Relaxed surfaces of Co2SbGe3O12 (P21)

Miller indices refer to the conventional cell with roughly a = 4.8 Å, b = 13.1 Å, c = 5.3 Å, beta = 90.2°. A slab's termination, or an adsorbate's site, needn't be the most stable one. Unless it was free, the lattice is the bulk crystal's, which may come from another functional.

A (10-1) slab (16 Co, 24 Ge, 96 O and 8 Sb atoms, net moment 8 μB), relaxed in r2SCAN+U:
144
Lattice="7.2258 0 0 0 12.9692 0 0 0 30.216" pbc="T T F"
O 3.825 1.014 7.162
Co 2.489 0.03 7.539
O 1.184 11.825 7.457
O 6.431 1.538 7.905
O 6.236 10.144 7.928
O 3.486 3.258 8.409
Ge 4.785 2.061 8.511
O 3.447 11.789 8.675
O 1.724 5.508 8.804
O 1.799 0.996 8.922
O 1.919 9.332 8.913
Ge 4.942 10.921 8.89
Sb 0.561 10.77 9.016
Ge 0.259 2.03 9.281
Co 0.423 6.532 9.386
O 6.293 7.582 9.436
O 6.072 3.269 9.489
O 6.166 12.022 9.531
O 4.447 9.499 9.849
O 4.436 1.012 9.91
Sb 2.876 4.353 9.938
O 4.522 5.349 9.85
Co 2.872 0.012 10.228
O 1.338 3.15 10.295
Ge 2.777 8.702 10.381
O 1.389 11.787 10.49
O 1.378 7.494 10.601
O 7.075 9.826 10.738
O 7.143 1.163 10.812
O 7.185 5.475 10.758
Ge 5.623 4.366 10.895
Ge 5.704 8.482 10.935
Co 5.632 0.06 11.044
O 4.026 7.614 11.177
O 4.112 11.931 11.193
O 4.042 3.309 11.293
O 2.431 1.179 11.693
O 2.415 5.488 11.69
O 2.398 9.82 11.727
Ge 0.846 2.098 12.105
Co 0.933 6.462 12.052
Ge 0.715 10.892 12.102
O 6.636 3.339 12.214
O 6.621 7.593 12.278
O 6.507 11.959 12.333
O 5.107 1.024 12.544
O 5.162 5.355 12.456
O 5.165 9.543 12.516
Ge 3.66 2.108 12.696
Co 3.635 6.489 12.752
Sb 3.709 10.876 12.775
O 2.06 3.182 13.065
O 2.107 7.506 13.075
O 1.992 11.867 13.099
O 0.437 1.063 13.542
O 0.538 5.356 13.509
O 0.465 9.652 13.506
Co 6.098 0.054 13.827
Sb 6.045 4.346 13.86
Ge 6.11 8.578 13.862
O 4.534 3.106 14.065
O 4.601 7.495 14.076
O 4.569 11.872 14.179
O 3.102 1.156 14.342
O 3.243 5.472 14.29
O 3.13 9.803 14.377
Ge 1.785 4.367 14.487
Ge 1.693 8.551 14.534
Co 1.63 0.068 14.618
O 0.115 3.326 14.947
O 0.089 7.65 14.874
O 0.106 12.027 14.857
O 5.682 1.169 15.328
O 5.658 9.816 15.25
O 5.662 5.539 15.35
Co 4.14 6.552 15.584
Ge 4.075 2.065 15.662
Ge 3.981 10.865 15.719
O 2.635 3.315 15.827
O 2.666 7.641 15.849
O 2.517 11.963 15.914
O 1.196 5.38 16.032
O 1.167 1.013 16.129
O 1.229 9.589 16.136
Ge 6.885 2.09 16.346
Sb 6.946 10.832 16.341
Co 6.899 6.535 16.386
O 5.303 3.165 16.69
O 5.342 7.551 16.652
O 5.235 11.848 16.696
O 3.659 1.019 17.12
O 3.777 5.379 17.116
O 3.714 9.691 17.117
Sb 2.056 4.39 17.439
Co 2.126 0.003 17.451
Ge 2.111 8.6 17.491
O 0.594 3.061 17.693
O 0.678 7.486 17.68
O 0.605 11.831 17.751
O 6.368 1.11 17.929
O 6.475 5.471 17.886
O 6.363 9.816 17.986
Ge 5.048 4.385 18.097
Ge 4.93 8.592 18.085
Co 4.83 12.948 18.151
O 3.364 3.322 18.478
O 3.358 7.707 18.46
O 3.349 11.963 18.512
O 1.726 9.774 18.919
O 1.727 1.124 19.021
O 1.669 5.416 19.044
Co 0.139 6.51 19.187
Ge 0.051 2.005 19.277
Ge 0.155 10.833 19.309
O 5.843 7.63 19.395
O 5.822 11.958 19.443
O 5.884 3.339 19.464
O 4.37 0.991 19.605
O 4.33 5.29 19.749
Ge 2.969 2.203 19.826
O 4.436 9.633 19.919
Co 2.936 6.526 19.968
Sb 2.899 10.841 20.266
O 1.291 3.003 20.37
O 1.35 7.425 20.351
O 1.243 11.823 20.356
O 6.819 5.483 20.716
O 6.933 9.725 20.706
Co 5.353 0.023 20.806
O 6.689 1.1 20.771
Ge 5.506 8.497 20.927
Sb 5.17 4.257 21.213
O 3.825 2.819 21.29
O 3.963 7.476 21.321
Ge 0.768 4.357 21.434
O 4.047 11.977 21.409
Ge 0.984 8.546 21.708
O 2.283 9.739 21.793
O 2.236 5.097 21.874
O 6.659 3.556 22.302
O 6.566 8.013 22.302
Co 3.227 6.467 22.67
O 4.59 5.35 22.75
O 1.937 7.514 23.056

A (10-1) slab with H added as an adsorbate (16 Co, 24 Ge, 1 H, 96 O and 8 Sb atoms, net moment 9 μB), relaxed in r2SCAN+U with the first 39 atoms held:
145
Lattice="7.2258 0 0 0 12.9692 0 0 0 30.216" pbc="T T F"
O 3.82 1.015 5.923
O 1.181 11.826 6.216
Co 2.487 0.028 6.299
O 6.424 1.529 6.665
O 6.24 10.14 6.682
O 3.472 3.251 7.173
Ge 4.779 2.06 7.274
O 3.449 11.782 7.428
O 1.7 5.49 7.539
Ge 4.944 10.917 7.641
O 1.796 0.992 7.683
O 1.935 9.348 7.676
Sb 0.564 10.765 7.775
Ge 0.252 2.019 8.04
Co 0.398 6.501 8.109
O 6.063 3.258 8.247
O 6.306 7.587 8.163
O 6.166 12.014 8.291
O 4.51 5.337 8.605
O 4.454 9.494 8.604
O 4.433 1.004 8.669
Sb 2.865 4.345 8.706
Co 2.87 0.008 8.989
O 1.327 3.148 9.056
Ge 2.775 8.698 9.152
O 1.386 11.784 9.251
O 1.408 7.504 9.356
O 7.145 5.466 9.529
O 7.075 9.816 9.493
O 7.141 1.154 9.572
Ge 5.617 4.354 9.656
Ge 5.702 8.485 9.684
Co 5.63 0.051 9.804
O 4.04 7.612 9.936
O 4.111 11.926 9.955
O 4.037 3.296 10.052
O 2.41 5.478 10.434
O 2.427 1.17 10.453
O 2.404 9.825 10.495
Co 0.929 6.471 10.793
Ge 0.839 2.089 10.868
Ge 0.718 10.887 10.863
O 6.622 3.316 10.98
O 6.62 7.593 11.023
O 6.508 11.952 11.092
O 5.154 5.345 11.215
O 5.103 1.012 11.305
O 5.164 9.543 11.275
Ge 3.657 2.098 11.457
Co 3.634 6.484 11.507
Sb 3.712 10.876 11.543
O 2.057 3.172 11.822
O 2.105 7.503 11.836
O 1.991 11.862 11.867
O 0.436 1.052 12.304
O 0.533 5.35 12.251
O 0.461 9.647 12.266
Co 6.097 0.045 12.588
Sb 6.043 4.338 12.616
Ge 6.103 8.578 12.615
O 4.532 3.099 12.825
O 4.597 7.492 12.831
O 4.572 11.864 12.948
O 3.24 5.468 13.04
O 3.104 1.146 13.103
O 3.128 9.796 13.146
Ge 1.781 4.366 13.232
Ge 1.688 8.545 13.3
Co 1.63 0.058 13.381
O 0.079 7.648 13.629
O 0.103 12.018 13.62
O 0.115 3.321 13.7
O 5.647 9.804 14.019
O 5.681 1.16 14.087
O 5.659 5.538 14.099
Co 4.133 6.548 14.339
Ge 4.077 2.06 14.422
Ge 3.977 10.849 14.492
O 2.637 3.313 14.577
O 2.66 7.633 14.618
O 2.519 11.951 14.681
O 1.193 5.38 14.775
O 1.171 1.008 14.882
O 1.224 9.584 14.9
Ge 6.887 2.084 15.093
Co 6.889 6.534 15.132
Sb 6.94 10.827 15.106
O 5.32 7.54 15.421
O 5.312 3.165 15.451
O 5.223 11.829 15.47
O 3.671 1.023 15.89
O 3.782 5.38 15.858
O 3.691 9.657 15.906
Co 2.135 0.005 16.212
Sb 2.069 4.397 16.178
Ge 2.093 8.595 16.274
O 0.614 3.064 16.433
O 0.654 7.503 16.418
O 0.589 11.835 16.513
O 6.483 5.468 16.629
O 6.388 1.112 16.68
O 6.346 9.803 16.743
Ge 5.055 4.396 16.86
Ge 4.905 8.572 16.864
Co 4.841 12.95 16.933
O 3.388 3.334 17.225
O 3.317 7.652 17.271
O 3.335 11.981 17.292
O 1.697 9.804 17.686
O 1.767 1.136 17.777
O 1.656 5.442 17.763
Co 0.131 6.537 17.918
Ge 0.087 2.032 17.991
Ge 0.083 10.84 18.063
O 5.937 3.323 18.239
O 5.838 7.634 18.153
O 5.765 11.934 18.225
O 4.443 1.025 18.389
O 4.383 5.291 18.476
Ge 3.027 2.21 18.574
Co 2.889 6.489 18.738
O 4.397 9.613 18.667
Sb 2.861 10.846 19.023
O 1.346 3.025 19.094
O 1.322 7.487 19.053
O 1.173 11.839 19.124
O 6.833 5.528 19.435
H 0.383 0.281 19.457
O 6.886 0.978 19.468
O 6.89 9.743 19.477
Co 5.267 12.959 19.613
Ge 5.484 8.508 19.679
Sb 5.214 4.293 19.958
O 3.948 7.473 20.044
O 3.868 2.846 20.056
Ge 0.835 4.425 20.071
O 3.909 12 20.18
O 2.326 5.293 20.291
Ge 0.957 8.538 20.447
O 2.235 9.746 20.547
O 6.768 3.643 21.031
O 6.542 8.006 21.053
Co 3.272 6.512 21.433
O 4.588 5.345 21.514
O 1.928 7.488 21.801

A (10-1) slab with H added as an adsorbate (16 Co, 24 Ge, 1 H, 96 O and 8 Sb atoms, net moment 13 μB), relaxed in r2SCAN+U with the first 39 atoms held:
145
Lattice="7.2258 0 0 0 12.9692 0 0 0 30.216" pbc="T T F"
O 3.82 1.015 5.923
O 1.181 11.826 6.216
Co 2.487 0.028 6.299
O 6.424 1.529 6.665
O 6.24 10.14 6.682
O 3.472 3.251 7.173
Ge 4.779 2.06 7.274
O 3.449 11.782 7.428
O 1.7 5.49 7.539
Ge 4.944 10.917 7.641
O 1.796 0.992 7.683
O 1.935 9.348 7.676
Sb 0.564 10.765 7.775
Ge 0.252 2.019 8.04
Co 0.398 6.501 8.109
O 6.063 3.258 8.247
O 6.306 7.587 8.163
O 6.166 12.014 8.291
O 4.51 5.337 8.605
O 4.454 9.494 8.604
O 4.433 1.004 8.669
Sb 2.865 4.345 8.706
Co 2.87 0.008 8.989
O 1.327 3.148 9.056
Ge 2.775 8.698 9.152
O 1.386 11.784 9.251
O 1.408 7.504 9.356
O 7.145 5.466 9.529
O 7.075 9.816 9.493
O 7.141 1.154 9.572
Ge 5.617 4.354 9.656
Ge 5.702 8.485 9.684
Co 5.63 0.051 9.804
O 4.04 7.612 9.936
O 4.111 11.926 9.955
O 4.037 3.296 10.052
O 2.41 5.478 10.434
O 2.427 1.17 10.453
O 2.404 9.825 10.495
Co 0.93 6.471 10.793
Ge 0.839 2.089 10.867
Ge 0.718 10.887 10.863
O 6.622 3.315 10.98
O 6.62 7.591 11.022
O 6.508 11.954 11.093
O 5.154 5.345 11.214
O 5.103 1.012 11.306
O 5.166 9.542 11.274
Ge 3.657 2.099 11.457
Co 3.635 6.483 11.506
Sb 3.712 10.875 11.541
O 2.056 3.171 11.822
O 2.106 7.503 11.835
O 1.992 11.863 11.866
O 0.436 1.053 12.305
O 0.534 5.35 12.252
O 0.462 9.646 12.265
Co 6.097 0.047 12.59
Sb 6.044 4.338 12.615
Ge 6.105 8.573 12.613
O 4.531 3.1 12.825
O 4.599 7.487 12.83
O 4.573 11.865 12.946
O 3.239 5.466 13.04
O 3.102 1.148 13.104
O 3.133 9.794 13.143
Ge 1.781 4.364 13.233
Ge 1.69 8.544 13.298
Co 1.63 0.06 13.38
O 0.082 7.645 13.626
O 0.105 12.017 13.617
O 0.114 3.322 13.702
O 5.65 9.803 14.013
O 5.682 1.165 14.093
O 5.659 5.531 14.102
Co 4.135 6.542 14.338
Ge 4.075 2.067 14.422
Ge 3.982 10.848 14.486
O 2.632 3.315 14.579
O 2.663 7.629 14.616
O 2.523 11.95 14.676
O 1.19 5.381 14.776
O 1.165 1.005 14.886
O 1.234 9.579 14.895
Ge 6.885 2.094 15.102
Co 6.892 6.53 15.132
Sb 6.947 10.819 15.098
O 5.328 7.537 15.411
O 5.304 3.165 15.457
O 5.23 11.832 15.464
O 3.659 1.017 15.88
O 3.773 5.383 15.862
O 3.705 9.656 15.896
Sb 2.053 4.397 16.184
Co 2.129 12.967 16.207
Ge 2.107 8.58 16.266
O 0.601 3.058 16.443
O 0.665 7.492 16.419
O 0.61 11.828 16.497
O 6.48 5.47 16.634
O 6.373 1.104 16.691
O 6.366 9.8 16.734
Ge 4.923 8.573 16.844
Ge 5.044 4.403 16.868
Co 4.836 12.954 16.92
O 3.365 3.337 17.219
O 3.337 7.66 17.276
O 3.352 11.964 17.281
O 1.721 9.78 17.672
O 1.726 1.121 17.774
O 1.656 5.44 17.782
Co 0.132 6.537 17.924
Ge 0.068 1.996 18.025
O 5.847 7.644 18.14
Ge 0.144 10.842 18.054
O 5.92 3.323 18.226
O 5.842 11.951 18.184
O 4.36 1.018 18.353
O 4.374 5.281 18.494
Ge 2.991 2.208 18.558
O 4.426 9.647 18.66
Co 2.896 6.497 18.753
Sb 2.895 10.839 19.01
O 1.323 3.008 19.095
O 1.325 7.49 19.076
O 1.247 11.825 19.109
O 6.819 5.521 19.441
O 6.688 1.099 19.55
O 6.907 9.744 19.458
Co 5.366 0.019 19.602
Ge 5.463 8.487 19.671
O 3.824 2.848 20.04
Sb 5.218 4.246 19.96
Ge 0.831 4.423 20.065
O 3.986 7.457 20.055
O 4.059 11.983 20.18
O 2.277 5.343 20.331
Ge 0.934 8.583 20.415
O 2.263 9.755 20.555
O 6.788 3.609 21.018
O 6.532 8.035 21.05
Co 3.357 6.42 21.467
O 4.612 5.177 21.586
O 1.889 7.633 21.943
H 2.225 8.392 22.436

A (10-1) slab with H added as an adsorbate (16 Co, 24 Ge, 1 H, 96 O and 8 Sb atoms, net moment 13 μB), relaxed in r2SCAN+U with the first 39 atoms held:
145
Lattice="7.2258 0 0 0 12.9692 0 0 0 30.216" pbc="T T F"
O 3.82 1.015 5.923
O 1.181 11.826 6.216
Co 2.487 0.028 6.299
O 6.424 1.529 6.665
O 6.24 10.14 6.682
O 3.472 3.251 7.173
Ge 4.779 2.06 7.274
O 3.449 11.782 7.428
O 1.7 5.49 7.539
Ge 4.944 10.917 7.641
O 1.796 0.992 7.683
O 1.935 9.348 7.676
Sb 0.564 10.765 7.775
Ge 0.252 2.019 8.04
Co 0.398 6.501 8.109
O 6.063 3.258 8.247
O 6.306 7.587 8.163
O 6.166 12.014 8.291
O 4.51 5.337 8.605
O 4.454 9.494 8.604
O 4.433 1.004 8.669
Sb 2.865 4.345 8.706
Co 2.87 0.008 8.989
O 1.327 3.148 9.056
Ge 2.775 8.698 9.152
O 1.386 11.784 9.251
O 1.408 7.504 9.356
O 7.145 5.466 9.529
O 7.075 9.816 9.493
O 7.141 1.154 9.572
Ge 5.617 4.354 9.656
Ge 5.702 8.485 9.684
Co 5.63 0.051 9.804
O 4.04 7.612 9.936
O 4.111 11.926 9.955
O 4.037 3.296 10.052
O 2.41 5.478 10.434
O 2.427 1.17 10.453
O 2.404 9.825 10.495
Co 0.929 6.471 10.792
Ge 0.839 2.088 10.868
Ge 0.718 10.887 10.863
O 6.622 3.313 10.979
O 6.619 7.592 11.022
O 6.508 11.954 11.094
O 5.154 5.344 11.213
O 5.102 1.011 11.307
O 5.166 9.544 11.276
Ge 3.657 2.098 11.457
Co 3.635 6.483 11.505
Sb 3.711 10.876 11.542
O 2.056 3.17 11.821
O 2.106 7.503 11.833
O 1.992 11.864 11.868
O 0.533 5.348 12.249
O 0.436 1.053 12.306
O 0.462 9.647 12.265
Co 6.098 0.048 12.592
Sb 6.044 4.335 12.613
Ge 6.105 8.577 12.616
O 4.532 3.097 12.826
O 4.598 7.488 12.828
O 4.573 11.866 12.948
O 3.238 5.464 13.037
O 3.102 1.147 13.107
O 3.133 9.796 13.143
Ge 1.78 4.363 13.231
Ge 1.69 8.545 13.296
Co 1.63 0.06 13.384
O 0.082 7.645 13.622
O 0.105 12.018 13.621
O 0.113 3.32 13.701
O 5.655 9.809 14.025
O 5.682 1.162 14.097
O 5.656 5.529 14.097
Co 4.132 6.539 14.334
Ge 4.077 2.066 14.425
Ge 3.983 10.855 14.485
O 2.632 3.311 14.577
O 2.662 7.63 14.612
O 2.521 11.952 14.681
O 1.191 5.377 14.771
O 1.163 1.005 14.891
O 1.23 9.58 14.895
Ge 6.884 2.095 15.106
Co 6.891 6.525 15.124
Sb 6.953 10.829 15.112
O 5.328 7.536 15.398
O 5.304 3.163 15.461
O 5.23 11.831 15.477
O 3.661 1.017 15.886
O 3.774 5.38 15.858
O 3.698 9.662 15.89
Co 2.123 0.002 16.216
Sb 2.055 4.392 16.179
Ge 2.098 8.581 16.263
O 0.601 3.055 16.443
O 0.661 7.488 16.407
O 0.608 11.825 16.519
O 6.481 5.468 16.626
O 6.37 1.105 16.699
Ge 4.913 8.575 16.819
O 6.37 9.796 16.75
Ge 5.048 4.401 16.879
Co 4.841 12.959 16.927
O 3.364 3.338 17.224
O 3.334 7.664 17.263
O 3.344 11.97 17.285
O 1.704 9.775 17.681
O 1.724 1.119 17.787
O 1.646 5.433 17.769
Co 0.131 6.538 17.91
Ge 0.061 2.008 18.036
O 5.843 7.643 18.114
Ge 0.124 10.808 18.087
O 5.927 3.346 18.242
O 5.848 11.943 18.208
O 4.365 1.026 18.356
O 4.381 5.294 18.478
Ge 2.989 2.216 18.569
O 4.441 9.685 18.609
Co 2.897 6.487 18.736
O 1.326 7.492 19.04
Sb 2.894 10.87 18.99
O 1.314 3.009 19.095
O 1.208 11.8 19.133
O 6.82 5.568 19.459
Co 5.365 0.035 19.612
O 6.686 1.109 19.561
Ge 5.404 8.491 19.611
O 6.908 9.656 19.571
O 3.831 2.851 20.049
Sb 5.185 4.296 19.994
Ge 0.829 4.437 20.05
O 3.952 7.496 20.025
O 4.047 12.009 20.171
O 2.319 5.295 20.281
Ge 1.091 8.536 20.448
O 2.342 9.778 20.521
O 6.779 3.648 21.018
O 6.452 7.96 21.074
H 6.33 7.037 21.356
O 4.641 5.357 21.536
Co 3.207 6.518 21.499
O 1.778 7.561 21.822

A (10-1) slab with H added as an adsorbate (16 Co, 24 Ge, 1 H, 96 O and 8 Sb atoms, net moment 9 μB), relaxed in r2SCAN+U with the first 39 atoms held:
145
Lattice="7.2258 0 0 0 12.9692 0 0 0 30.216" pbc="T T F"
O 3.82 1.015 5.923
O 1.181 11.826 6.216
Co 2.487 0.028 6.299
O 6.424 1.529 6.665
O 6.24 10.14 6.682
O 3.472 3.251 7.173
Ge 4.779 2.06 7.274
O 3.449 11.782 7.428
O 1.7 5.49 7.539
Ge 4.944 10.917 7.641
O 1.796 0.992 7.683
O 1.935 9.348 7.676
Sb 0.564 10.765 7.775
Ge 0.252 2.019 8.04
Co 0.398 6.501 8.109
O 6.063 3.258 8.247
O 6.306 7.587 8.163
O 6.166 12.014 8.291
O 4.51 5.337 8.605
O 4.454 9.494 8.604
O 4.433 1.004 8.669
Sb 2.865 4.345 8.706
Co 2.87 0.008 8.989
O 1.327 3.148 9.056
Ge 2.775 8.698 9.152
O 1.386 11.784 9.251
O 1.408 7.504 9.356
O 7.145 5.466 9.529
O 7.075 9.816 9.493
O 7.141 1.154 9.572
Ge 5.617 4.354 9.656
Ge 5.702 8.485 9.684
Co 5.63 0.051 9.804
O 4.04 7.612 9.936
O 4.111 11.926 9.955
O 4.037 3.296 10.052
O 2.41 5.478 10.434
O 2.427 1.17 10.453
O 2.404 9.825 10.495
Co 0.928 6.472 10.791
Ge 0.838 2.085 10.869
Ge 0.718 10.888 10.862
O 6.621 3.311 10.978
O 6.618 7.594 11.021
O 6.509 11.954 11.093
O 5.154 5.343 11.213
O 5.102 1.009 11.308
O 5.165 9.547 11.277
Ge 3.658 2.097 11.457
Co 3.634 6.484 11.503
Sb 3.711 10.878 11.544
O 2.056 3.168 11.82
O 2.105 7.504 11.832
O 1.991 11.864 11.869
O 0.53 5.347 12.245
O 0.436 1.051 12.309
O 0.461 9.65 12.264
Co 6.099 0.046 12.594
Sb 6.042 4.332 12.612
Ge 6.103 8.58 12.616
O 4.53 3.094 12.826
O 4.597 7.491 12.826
O 3.238 5.464 13.032
O 4.573 11.866 12.952
O 3.101 1.144 13.109
O 3.133 9.799 13.146
Ge 1.778 4.365 13.225
Ge 1.689 8.548 13.293
Co 1.63 0.059 13.388
O 0.081 7.649 13.618
O 0.105 12.017 13.625
O 0.11 3.317 13.701
O 5.656 9.81 14.031
O 5.682 1.158 14.1
O 5.654 5.531 14.09
Co 4.128 6.54 14.329
Ge 4.077 2.061 14.426
Ge 3.985 10.854 14.49
O 2.628 3.304 14.569
O 2.659 7.635 14.608
O 2.522 11.954 14.69
O 1.189 5.377 14.761
O 1.162 1.002 14.896
O 1.229 9.588 14.895
Ge 6.881 2.093 15.11
Co 6.888 6.527 15.113
Sb 6.952 10.833 15.121
O 5.326 7.536 15.397
O 5.301 3.159 15.459
O 5.231 11.831 15.486
O 3.768 5.376 15.839
O 3.662 1.016 15.892
O 3.701 9.664 15.898
Co 2.123 0.004 16.225
Sb 2.052 4.385 16.164
Ge 2.091 8.587 16.26
O 0.6 3.052 16.442
O 0.645 7.501 16.393
O 0.606 11.826 16.53
O 6.476 5.464 16.608
O 6.373 1.107 16.709
Ge 4.915 8.566 16.824
O 6.368 9.793 16.768
Ge 5.042 4.407 16.869
Co 4.846 12.962 16.937
O 3.361 3.338 17.218
O 3.326 7.664 17.246
O 3.349 11.972 17.295
O 1.633 5.433 17.736
O 1.712 9.783 17.682
O 1.725 1.135 17.808
Co 0.122 6.536 17.89
Ge 0.063 2.026 18.046
O 5.816 7.627 18.134
Ge 0.128 10.799 18.1
O 5.926 3.352 18.24
O 5.85 11.936 18.226
O 4.368 1.033 18.363
O 4.381 5.303 18.444
Ge 2.994 2.232 18.578
O 4.445 9.664 18.65
Co 2.872 6.483 18.691
O 1.316 7.494 18.99
Sb 2.903 10.885 18.999
O 1.325 3.044 19.114
O 1.201 11.795 19.144
O 6.84 5.566 19.428
Co 5.372 0.051 19.621
O 6.696 1.124 19.569
Ge 5.364 8.452 19.648
O 6.925 9.599 19.6
O 3.841 2.868 20.048
Sb 5.185 4.329 19.977
O 3.802 7.477 19.99
Ge 0.83 4.464 20.078
O 4.051 12.03 20.177
O 2.37 5.308 20.264
Ge 1.113 8.555 20.402
O 2.371 9.788 20.51
O 6.776 3.689 21.041
O 6.225 7.927 21.132
O 4.666 5.479 21.443
Co 3.133 6.523 21.38
H 5.967 7.017 21.397
O 1.676 7.543 21.751

A (10-1) slab with H added as an adsorbate (16 Co, 24 Ge, 1 H, 96 O and 8 Sb atoms, net moment 9 μB), relaxed in r2SCAN+U with the first 39 atoms held:
145
Lattice="7.2258 0 0 0 12.9692 0 0 0 30.216" pbc="T T F"
O 3.82 1.015 5.923
O 1.181 11.826 6.216
Co 2.487 0.028 6.299
O 6.424 1.529 6.665
O 6.24 10.14 6.682
O 3.472 3.251 7.173
Ge 4.779 2.06 7.274
O 3.449 11.782 7.428
O 1.7 5.49 7.539
Ge 4.944 10.917 7.641
O 1.796 0.992 7.683
O 1.935 9.348 7.676
Sb 0.564 10.765 7.775
Ge 0.252 2.019 8.04
Co 0.398 6.501 8.109
O 6.063 3.258 8.247
O 6.306 7.587 8.163
O 6.166 12.014 8.291
O 4.51 5.337 8.605
O 4.454 9.494 8.604
O 4.433 1.004 8.669
Sb 2.865 4.345 8.706
Co 2.87 0.008 8.989
O 1.327 3.148 9.056
Ge 2.775 8.698 9.152
O 1.386 11.784 9.251
O 1.408 7.504 9.356
O 7.145 5.466 9.529
O 7.075 9.816 9.493
O 7.141 1.154 9.572
Ge 5.617 4.354 9.656
Ge 5.702 8.485 9.684
Co 5.63 0.051 9.804
O 4.04 7.612 9.936
O 4.111 11.926 9.955
O 4.037 3.296 10.052
O 2.41 5.478 10.434
O 2.427 1.17 10.453
O 2.404 9.825 10.495
Co 0.931 6.468 10.79
Ge 0.84 2.088 10.869
Ge 0.718 10.889 10.865
O 6.622 3.313 10.981
O 6.621 7.588 11.019
O 6.509 11.957 11.097
O 5.156 5.343 11.215
O 5.101 1.012 11.309
O 5.166 9.54 11.269
Ge 3.656 2.099 11.46
Co 3.637 6.48 11.504
Sb 3.714 10.874 11.539
O 2.055 3.174 11.823
O 2.109 7.499 11.829
O 1.993 11.863 11.868
O 0.434 1.06 12.31
O 0.534 5.348 12.251
O 0.466 9.642 12.263
Co 6.093 0.052 12.599
Sb 6.045 4.335 12.617
Ge 6.108 8.564 12.606
O 4.531 3.102 12.828
O 4.599 7.481 12.823
O 4.571 11.856 12.948
O 3.242 5.468 13.037
O 3.103 1.152 13.104
O 3.129 9.788 13.141
Ge 1.78 4.37 13.236
Ge 1.691 8.534 13.289
Co 1.631 0.067 13.383
O 0.088 7.637 13.621
O 0.109 12.02 13.616
O 0.114 3.327 13.716
O 5.653 9.767 13.991
O 5.674 1.172 14.119
O 5.661 5.533 14.1
Co 4.137 6.541 14.333
Ge 4.061 2.083 14.43
Ge 3.975 10.829 14.484
O 2.632 3.337 14.577
O 2.666 7.625 14.612
O 2.525 11.953 14.687
O 1.195 5.392 14.778
O 1.161 1.007 14.885
O 1.239 9.576 14.891
Ge 6.889 2.108 15.129
Co 6.896 6.529 15.131
Sb 6.943 10.799 15.07
O 5.326 7.529 15.415
O 5.241 11.762 15.436
O 5.303 3.187 15.472
O 3.607 1.062 15.87
O 3.779 5.392 15.869
O 3.694 9.636 15.903
Sb 2.066 4.414 16.189
Co 2.098 12.966 16.218
Ge 2.105 8.581 16.26
O 0.669 7.494 16.415
O 0.641 3.088 16.47
O 0.584 11.806 16.504
O 6.489 5.477 16.639
O 6.429 1.18 16.706
O 6.364 9.763 16.715
Co 4.859 0.015 16.864
Ge 5.048 4.418 16.874
Ge 4.919 8.552 16.852
O 3.356 3.351 17.261
O 3.326 7.658 17.28
O 3.26 11.919 17.327
O 1.685 9.779 17.7
O 1.664 5.455 17.786
O 1.689 1.104 17.887
Co 0.146 6.543 17.923
Ge 0.041 2.069 18.05
Ge 0.076 10.784 18.028
O 5.864 7.636 18.153
O 5.883 11.915 18.239
O 5.909 3.373 18.259
O 4.271 1.049 18.471
O 4.383 5.334 18.487
O 4.474 9.608 18.636
Ge 2.998 2.277 18.653
Co 2.895 6.51 18.749
H 1.36 12.776 18.747
Sb 2.957 10.816 18.943
O 1.336 7.503 19.06
O 1.226 11.865 19.149
O 1.311 3.044 19.16
O 6.835 5.561 19.448
O 6.948 9.749 19.486
Co 5.336 0.038 19.599
O 6.669 1.129 19.557
Ge 5.533 8.496 19.686
Sb 5.208 4.343 19.982
O 3.97 7.517 20.046
O 3.812 2.986 20.125
Ge 0.83 4.476 20.121
O 4.057 11.951 20.173
O 2.316 5.356 20.331
Ge 1.003 8.569 20.446
O 2.281 9.807 20.489
O 6.755 3.713 21.081
O 6.583 8.029 21.066
Co 3.285 6.576 21.447
O 4.6 5.428 21.54
O 1.96 7.587 21.812
